Relaxed structures from a DFT study of V on Si's site at the 30° Shockley partial in Si (Fd-3m)

They can include metastable forms and reference structures, such as a clean host or a free molecule. Learned potentials proposed many of the starting structures, and made any amorphous part.

The defect in the dipole's cell (Si575V, net moment 1 μB), relaxed in r2SCAN:
576
Lattice="20.5541 -18.8822 0.9265 19.5229 18.8822 -0.7957 0 0 15.3992" pbc="T T T"
Si 11.989 9.028 -0.316
Si 27.57 9.819 -0.263
Si 25.388 6.667 -0.166
Si 25.364 9.016 -0.182
Si 14.229 9.81 -0.204
Si 14.252 12.179 -0.189
Si 16.552 3.532 -0.08
Si 23.238 3.527 -0.056
Si 16.5 5.888 -0.149
Si 23.177 5.88 -0.118
Si 18.726 6.667 -0.119
Si 18.706 9.024 -0.139
Si 20.93 9.806 -0.134
Si 20.937 12.162 -0.11
Si 23.157 12.948 -0.135
Si 16.495 12.951 -0.122
Si 16.552 15.311 -0.057
Si 23.19 15.304 -0.071
Si 21.029 2.74 -0.035
Si 18.794 16.104 -0.026
Si 12.379 -0.411 0.142
Si 18.928 -0.395 0.092
Si 25.766 -0.368 0.107
Si 14.552 0.389 0.073
Si 21.137 0.387 0.081
Si 28.038 0.426 0.12
Si 19.055 -2.748 0.186
Si 12.423 -2.779 0.266
Si 25.794 -2.723 0.281
Si 28.086 -6.66 0.412
Si 10.288 -6.034 0.432
Si 10.283 -3.726 0.434
Si 30.316 -5.837 0.512
Si 30.32 -3.448 0.468
Si 8.049 -6.73 0.554
Si 5.874 -2.774 0.667
Si 32.595 -2.735 0.756
Si 5.946 -0.393 0.843
Si 3.78 0.409 0.933
Si 32.636 -0.373 1.016
Si 39.528 -0.41 1.063
Si 37.331 0.401 1.096
Si 4.059 2.763 1.157
Si 6.329 3.529 1.24
Si 6.374 5.893 1.318
Si 33.09 3.619 1.398
Si 30.899 2.803 1.499
Si 33.138 5.958 1.461
Si 8.624 6.646 1.519
Si 28.709 6.702 1.611
Si 28.693 9.044 1.633
Si 10.872 9.839 1.582
Si 9.183 -0.624 1.714
Si 10.949 2.693 1.681
Si 13.135 5.879 1.682
Si 26.512 5.886 1.746
Si 15.354 9.03 1.734
Si 13.174 3.515 1.764
Si 26.569 3.532 1.808
Si 19.845 5.88 1.814
Si 15.366 6.668 1.76
Si 22.063 6.662 1.805
Si 22.038 9.015 1.787
Si 17.587 9.809 1.781
Si 24.254 9.797 1.751
Si 24.253 12.146 1.772
Si 17.603 12.169 1.805
Si 19.833 12.952 1.823
Si 17.684 2.744 1.868
Si 24.367 2.741 1.868
Si 19.902 3.525 1.876
Si 19.882 15.309 1.891
Si 22.108 16.105 1.877
Si 15.602 -0.399 2.045
Si 22.301 -0.398 1.994
Si 11.244 0.367 2.038
Si 17.809 0.391 2.011
Si 24.514 0.388 1.968
Si 17.954 -16.112 2.079
Si 20.184 -15.317 2.069
Si 20.238 -12.958 2.144
Si 20.188 -3.531 2.118
Si 15.728 -2.753 2.13
Si 22.408 -2.75 2.129
Si 22.47 -12.172 2.164
Si 15.824 -12.149 2.189
Si 15.824 -9.801 2.222
Si 22.493 -9.809 2.196
Si 18.04 -9.02 2.188
Si 24.728 -9.025 2.246
Si 18.02 -6.668 2.178
Si 24.731 -6.656 2.229
Si 13.571 -5.905 2.24
Si 20.238 -5.885 2.172
Si 13.529 -3.552 2.192
Si 26.966 -3.472 2.238
Si 29.296 -0.207 2.15
Si 11.388 -9.065 2.343
Si 26.967 -5.851 2.31
Si 9.168 -2.884 2.325
Si 29.2 -2.603 2.34
Si 29.197 -9.854 2.406
Si 11.376 -6.727 2.367
Si 31.438 -6.661 2.469
Si 6.942 -5.958 2.496
Si 6.959 -3.619 2.541
Si 33.683 -5.895 2.646
Si 33.718 -3.522 2.705
Si 7.25 0.365 2.692
Si 35.985 -2.783 2.797
V 31.533 0.867 2.75
Si 2.708 -0.408 2.851
Si 0.515 0.4 2.897
Si 36.188 -0.42 2.983
Si 34.008 0.423 3.065
Si 7.475 2.705 3.148
Si 34.161 2.801 3.301
Si 32.028 6.709 3.41
Si 9.746 3.432 3.536
Si 29.829 3.613 3.491
Si 9.751 5.823 3.478
Si 29.811 5.95 3.521
Si 11.989 9.029 3.534
Si 11.987 6.648 3.58
Si 14.226 9.819 3.644
Si 27.583 9.808 3.579
Si 14.32 2.735 3.731
Si 27.667 2.74 3.741
Si 16.495 5.883 3.701
Si 23.186 5.879 3.728
Si 18.722 6.664 3.73
Si 25.397 6.67 3.676
Si 18.705 9.022 3.709
Si 25.37 9.02 3.664
Si 20.93 9.806 3.714
Si 14.242 12.191 3.66
Si 20.943 12.164 3.737
Si 23.166 12.949 3.712
Si 16.486 12.957 3.729
Si 21.034 2.74 3.809
Si 16.546 3.525 3.771
Si 23.243 3.525 3.785
Si 16.535 15.318 3.801
Si 23.212 15.307 3.773
Si 18.776 16.106 3.825
Si 18.966 -0.395 3.926
Si 25.574 -0.394 3.935
Si 21.174 0.388 3.91
Si 27.774 0.376 3.869
Si 21.269 -16.115 3.986
Si 16.87 -15.31 4.027
Si 23.512 -15.321 4.014
Si 19.062 -2.749 4.032
Si 12.228 -0.428 4.047
Si 14.442 0.386 3.952
Si 16.908 -12.952 4.1
Si 23.572 -12.962 4.091
Si 19.131 -12.171 4.078
Si 19.143 -9.814 4.11
Si 21.369 -9.032 4.117
Si 21.354 -6.675 4.105
Si 16.904 -5.892 4.104
Si 23.581 -5.895 4.136
Si 16.853 -3.539 4.054
Si 23.538 -3.539 4.074
Si 12.416 -2.774 4.122
Si 25.759 -2.744 4.117
Si 25.815 -12.187 4.159
Si 12.506 -9.839 4.238
Si 25.842 -9.82 4.184
Si 14.711 -9.031 4.158
Si 14.693 -6.681 4.153
Si 28.082 -9.04 4.302
Si 28.091 -6.66 4.26
Si 10.245 -5.915 4.288
Si 10.225 -3.554 4.296
Si 30.334 -3.459 4.303
Si 8.046 -6.728 4.402
Si 30.328 -5.845 4.365
Si 5.916 -2.793 4.508
Si 32.61 -2.741 4.645
Si 6.126 -0.431 4.63
Si 3.917 0.391 4.735
Si 39.446 -0.404 4.921
Si 32.881 -0.402 4.989
Si 37.237 0.402 4.975
Si 4.079 2.755 4.995
Si 30.756 0.535 5.059
Si 6.343 3.519 5.073
Si 6.382 5.888 5.158
Si 33.104 3.61 5.268
Si 33.125 5.95 5.32
Si 30.905 2.84 5.414
Si 8.629 6.645 5.364
Si 10.873 9.838 5.434
Si 10.923 2.679 5.545
Si 13.127 5.868 5.535
Si 28.708 6.692 5.479
Si 28.693 9.037 5.488
Si 13.16 3.5 5.618
Si 26.504 5.893 5.599
Si 15.361 6.661 5.608
Si 22.065 6.661 5.65
Si 15.353 9.026 5.579
Si 22.038 9.014 5.634
Si 17.587 9.805 5.628
Si 24.254 9.795 5.598
Si 24.25 12.143 5.625
Si 17.606 12.166 5.648
Si 17.688 2.744 5.713
Si 24.351 2.742 5.722
Si 19.905 3.525 5.721
Si 26.548 3.542 5.65
Si 19.847 5.88 5.66
Si 19.836 12.952 5.667
Si 19.887 15.31 5.73
Si 22.116 16.107 5.714
Si 17.835 0.392 5.831
Si 24.461 0.389 5.849
Si 17.935 -16.116 5.938
Si 20.169 -15.321 5.922
Si 15.637 -0.4 5.85
Si 22.262 -0.401 5.867
Si 28.831 -0.428 5.865
Si 20.228 -12.963 5.996
Si 15.816 -12.159 6.044
Si 22.459 -12.178 6.016
Si 22.481 -9.819 6.046
Si 18.036 -9.026 6.04
Si 18.015 -6.673 6.032
Si 20.233 -5.891 6.024
Si 13.535 -3.556 6.04
Si 20.181 -3.536 5.97
Si 15.734 -2.754 5.971
Si 22.399 -2.754 5.98
Si 11.093 0.348 5.988
Si 15.819 -9.808 6.074
Si 24.714 -9.042 6.097
Si 24.706 -6.681 6.078
Si 13.576 -5.909 6.082
Si 26.898 -3.537 6.083
Si 11.387 -9.07 6.166
Si 11.379 -6.733 6.167
Si 26.938 -5.898 6.158
Si 29.133 -2.745 6.174
Si 29.199 -9.854 6.254
Si 31.442 -6.662 6.326
Si 6.936 -5.961 6.349
Si 9.143 -2.874 6.302
Si 6.943 -3.623 6.419
Si 33.685 -5.897 6.51
Si 33.727 -3.526 6.587
Si 2.755 -0.404 6.637
Si 7.09 0.394 6.642
Si 35.986 -2.764 6.663
Si 0.555 0.399 6.692
Si 36.121 -0.398 6.9
Si 9.141 -0.621 6.957
Si 33.914 0.442 6.995
Si 7.446 2.724 7.017
Si 34.154 2.795 7.164
Si 9.744 5.829 7.332
Si 32.021 6.721 7.269
Si 9.731 3.441 7.392
Si 29.825 3.569 7.397
Si 29.817 5.921 7.391
Si 11.984 6.647 7.431
Si 11.991 9.026 7.384
Si 27.571 9.813 7.421
Si 16.501 5.887 7.548
Si 25.387 6.669 7.528
Si 25.364 9.017 7.514
Si 14.231 9.809 7.492
Si 14.256 12.177 7.508
Si 14.334 2.735 7.577
Si 27.644 2.765 7.584
Si 16.554 3.53 7.618
Si 23.231 3.527 7.638
Si 23.176 5.88 7.579
Si 18.727 6.666 7.578
Si 18.707 9.023 7.557
Si 20.93 9.805 7.563
Si 20.937 12.162 7.586
Si 23.157 12.948 7.562
Si 16.498 12.952 7.574
Si 16.557 15.312 7.642
Si 23.19 15.304 7.624
Si 21.023 2.739 7.662
Si 18.798 16.105 7.671
Si 21.278 -16.117 7.825
Si 12.383 -0.411 7.842
Si 18.924 -0.397 7.789
Si 25.582 -0.404 7.788
Si 14.557 0.388 7.773
Si 21.131 0.386 7.775
Si 27.768 0.416 7.76
Si 16.858 -15.314 7.888
Si 23.521 -15.326 7.852
Si 23.576 -12.966 7.934
Si 19.128 -12.173 7.93
Si 16.845 -3.536 7.906
Si 23.527 -3.541 7.927
Si 19.054 -2.75 7.884
Si 16.905 -12.957 7.955
Si 25.819 -12.197 8.004
Si 19.143 -9.816 7.961
Si 25.841 -9.828 8.032
Si 14.705 -9.031 8.01
Si 21.367 -9.034 7.969
Si 14.683 -6.681 8.005
Si 21.352 -6.677 7.956
Si 16.895 -5.89 7.956
Si 23.577 -5.898 7.988
Si 12.424 -2.779 7.965
Si 25.751 -2.754 7.974
Si 12.491 -9.816 8.09
Si 28.083 -6.667 8.113
Si 10.288 -6.036 8.13
Si 10.284 -3.727 8.132
Si 28.08 -9.047 8.153
Si 8.05 -6.734 8.245
Si 30.32 -5.849 8.217
Si 30.321 -3.461 8.17
Si 5.874 -2.773 8.362
Si 32.592 -2.716 8.511
Si 5.944 -0.392 8.534
Si 3.777 0.409 8.622
Si 39.538 -0.408 8.744
Si 37.347 0.4 8.785
Si 32.801 -0.37 8.94
Si 4.058 2.763 8.853
Si 6.328 3.528 8.938
Si 6.374 5.892 9.017
Si 33.106 3.614 9.129
Si 33.13 5.952 9.172
Si 8.624 6.644 9.219
Si 30.9 2.873 9.345
Si 28.692 6.73 9.312
Si 28.685 9.065 9.329
Si 10.874 9.835 9.283
Si 9.18 -0.624 9.412
Si 10.949 2.693 9.38
Si 13.136 5.877 9.382
Si 26.501 5.899 9.449
Si 15.358 9.026 9.43
Si 24.254 9.798 9.449
Si 13.175 3.514 9.464
Si 26.542 3.547 9.513
Si 19.845 5.88 9.514
Si 15.368 6.664 9.457
Si 22.063 6.662 9.505
Si 22.038 9.015 9.486
Si 17.59 9.807 9.479
Si 24.252 12.147 9.47
Si 17.607 12.166 9.501
Si 19.836 12.951 9.521
Si 17.685 2.744 9.568
Si 24.346 2.744 9.571
Si 19.902 3.525 9.577
Si 19.887 15.308 9.587
Si 22.112 16.105 9.574
Si 15.607 -0.398 9.747
Si 22.262 -0.401 9.708
Si 28.818 -0.383 9.72
Si 11.243 0.367 9.737
Si 17.816 0.392 9.716
Si 24.459 0.391 9.694
Si 17.961 -16.115 9.781
Si 20.186 -15.319 9.767
Si 20.237 -12.962 9.843
Si 20.18 -3.535 9.821
Si 15.73 -2.752 9.831
Si 22.396 -2.754 9.833
Si 15.819 -12.155 9.896
Si 22.467 -12.179 9.863
Si 15.821 -9.806 9.924
Si 22.484 -9.819 9.896
Si 18.037 -9.024 9.889
Si 24.717 -9.042 9.946
Si 18.016 -6.672 9.879
Si 24.706 -6.68 9.929
Si 13.572 -5.903 9.94
Si 20.233 -5.89 9.873
Si 13.531 -3.55 9.891
Si 26.898 -3.531 9.938
Si 11.386 -9.061 10.044
Si 26.938 -5.894 10.011
Si 9.167 -2.884 10.023
Si 29.123 -2.713 10.027
Si 30.885 0.614 9.963
Si 29.198 -9.855 10.106
Si 11.376 -6.723 10.067
Si 31.449 -6.666 10.171
Si 6.941 -5.958 10.189
Si 6.958 -3.619 10.237
Si 33.697 -5.908 10.35
Si 33.743 -3.542 10.414
Si 7.245 0.364 10.389
Si 36.011 -2.775 10.499
Si 2.715 -0.408 10.543
Si 0.527 0.4 10.586
Si 36.288 -0.419 10.704
Si 34.127 0.388 10.776
Si 7.473 2.704 10.847
Si 34.2 2.766 10.994
Si 32.027 6.722 11.117
Si 9.745 3.43 11.236
Si 29.79 3.723 11.231
Si 9.75 5.822 11.178
Si 29.788 6.031 11.238
Si 11.991 9.026 11.235
Si 11.986 6.645 11.28
Si 14.231 9.806 11.342
Si 27.576 9.822 11.279
Si 14.32 2.736 11.431
Si 27.656 2.77 11.435
Si 16.496 5.883 11.401
Si 23.183 5.882 11.431
Si 18.723 6.664 11.43
Si 25.392 6.675 11.383
Si 18.706 9.022 11.408
Si 25.367 9.025 11.366
Si 20.931 9.806 11.414
Si 14.254 12.172 11.358
Si 20.944 12.164 11.437
Si 16.495 12.949 11.428
Si 23.166 12.949 11.412
Si 21.031 2.741 11.514
Si 16.547 3.525 11.472
Si 23.238 3.528 11.494
Si 16.551 15.308 11.496
Si 23.212 15.308 11.473
Si 18.789 16.104 11.525
Si 18.969 -0.393 11.64
Si 21.177 0.39 11.638
Si 27.714 0.406 11.623
Si 21.274 -16.115 11.684
Si 16.882 -15.311 11.729
Si 23.515 -15.322 11.714
Si 19.063 -2.747 11.737
Si 12.228 -0.427 11.746
Si 25.54 -0.395 11.657
Si 14.443 0.386 11.652
Si 16.917 -12.954 11.801
Si 23.574 -12.962 11.791
Si 19.137 -12.169 11.777
Si 19.146 -9.812 11.81
Si 21.37 -9.031 11.818
Si 21.353 -6.674 11.807
Si 16.906 -5.888 11.806
Si 23.578 -5.895 11.839
Si 16.854 -3.536 11.756
Si 23.531 -3.539 11.78
Si 12.416 -2.773 11.821
Si 25.751 -2.745 11.829
Si 25.816 -12.188 11.859
Si 12.509 -9.829 11.939
Si 25.842 -9.82 11.885
Si 14.714 -9.024 11.859
Si 14.695 -6.675 11.853
Si 28.083 -9.041 12.003
Si 28.092 -6.661 11.96
Si 10.243 -5.911 11.988
Si 10.224 -3.551 11.996
Si 30.343 -3.454 12.005
Si 8.042 -6.717 12.101
Si 30.33 -5.842 12.057
Si 5.916 -2.796 12.207
Si 32.632 -2.738 12.334
Si 6.123 -0.432 12.331
Si 3.913 0.39 12.437
Si 30.948 0.609 12.424
Si 39.502 -0.409 12.63
Si 33.007 -0.405 12.676
Si 37.317 0.399 12.678
Si 4.078 2.754 12.696
Si 6.342 3.518 12.773
Si 33.139 3.615 12.943
Si 6.382 5.887 12.859
Si 30.939 2.87 13.048
Si 33.144 5.954 13.014
Si 8.628 6.645 13.065
Si 10.872 9.841 13.132
Si 10.921 2.679 13.245
Si 13.126 5.867 13.236
Si 28.692 6.74 13.193
Si 28.685 9.072 13.195
Si 13.159 3.5 13.318
Si 26.504 5.897 13.304
Si 15.361 6.66 13.31
Si 15.354 9.024 13.282
Si 22.037 9.015 13.337
Si 17.588 9.804 13.33
Si 24.253 9.796 13.302
Si 24.249 12.145 13.327
Si 17.688 2.746 13.416
Si 24.356 2.742 13.427
Si 19.905 3.527 13.426
Si 26.55 3.543 13.363
Si 19.846 5.882 13.363
Si 22.063 6.663 13.354
Si 17.608 12.164 13.352
Si 19.838 12.951 13.37
Si 19.89 15.309 13.433
Si 22.118 16.106 13.417
Si 29.024 -0.336 13.478
Si 17.832 0.394 13.537
Si 17.956 -16.115 13.636
Si 20.182 -15.316 13.623
Si 15.635 -0.399 13.552
Si 22.296 -0.394 13.593
Si 24.511 0.393 13.602
Si 20.236 -12.958 13.695
Si 22.466 -12.171 13.716
Si 15.828 -12.148 13.739
Si 22.488 -9.811 13.746
Si 18.042 -9.019 13.74
Si 18.02 -6.667 13.734
Si 20.238 -5.884 13.727
Si 13.535 -3.553 13.74
Si 20.188 -3.529 13.675
Si 15.733 -2.752 13.672
Si 22.408 -2.748 13.69
Si 11.09 0.348 13.687
Si 15.826 -9.8 13.774
Si 24.722 -9.03 13.798
Si 24.72 -6.666 13.778
Si 13.577 -5.904 13.782
Si 26.93 -3.505 13.784
Si 11.387 -9.061 13.867
Si 11.379 -6.725 13.867
Si 26.953 -5.874 13.856
Si 29.165 -2.683 13.859
Si 29.199 -9.854 13.955
Si 31.442 -6.658 14.023
Si 9.142 -2.873 14.003
Si 6.935 -5.96 14.053
Si 6.942 -3.623 14.121
Si 33.694 -5.915 14.199
Si 33.74 -3.554 14.262
Si 7.087 0.393 14.345
Si 35.997 -2.776 14.352
Si 2.763 -0.405 14.351
Si 0.567 0.398 14.412
Si 36.191 -0.415 14.581
Si 9.139 -0.621 14.658
Si 34.004 0.411 14.671
Si 7.445 2.722 14.718
Si 34.167 2.776 14.85
Si 29.833 3.594 15.018
Si 9.743 5.828 15.032
Si 32.034 6.73 14.957
Si 9.73 3.44 15.092
Si 29.83 5.939 15.066
Si 11.983 6.648 15.13
Si 14.332 2.736 15.277
Si 27.679 2.749 15.274
Si 21.282 -16.116 15.53
Si 16.861 -15.311 15.579
Si 23.524 -15.324 15.556
Si 16.913 -12.954 15.65
Si 23.578 -12.964 15.635
Si 19.135 -12.167 15.628
Si 16.846 -3.533 15.606
Si 23.561 -3.519 15.629
Si 25.821 -12.193 15.705
Si 19.151 -9.809 15.66
Si 25.844 -9.824 15.732
Si 14.71 -9.025 15.708
Si 21.376 -9.023 15.668
Si 14.685 -6.677 15.705
Si 21.367 -6.664 15.656
Si 16.897 -5.886 15.656
Si 23.596 -5.879 15.689
Si 12.496 -9.809 15.786
Si 28.081 -9.041 15.853
